Relaxed structures from a DFT study of gaseous Ag(PH3); name: (phosphine)silver

They can include metastable forms and fragments. An ion may have rearranged or come apart. Learned potentials proposed many of the starting structures.

The neutral form of Ag(PH3) (1 Ag, 3 H and 1 P atoms, doublet), relaxed in ωB97X-D3(BJ):
5
pbc="F F F"
Ag 0.71 -1.45 1.886
P -0.027 0.052 -0.065
H -1.267 0.722 -0.026
H -0.17 -0.49 -1.359
H 0.754 1.166 -0.436

The cation of Ag(PH3) (1 Ag, 3 H and 1 P atoms, charge +1, singlet), relaxed in ωB97X-D3(BJ):
5
pbc="F F F"
Ag -0.944 -1.723 1.169
P 0.046 0.083 -0.056
H 1.406 -0.054 -0.363
H 0.007 1.339 0.563
H -0.515 0.355 -1.311

The anion of Ag(PH3) (1 Ag, 3 H and 1 P atoms, charge -1, singlet), relaxed in ωB97X-D3(BJ):
5
pbc="F F F"
Ag -0.742 -1.935 2.323
P 0.521 0.934 -0.492
H 0.108 0.078 0.567
H 0.89 -0.132 -1.349
H -0.777 1.054 -1.05
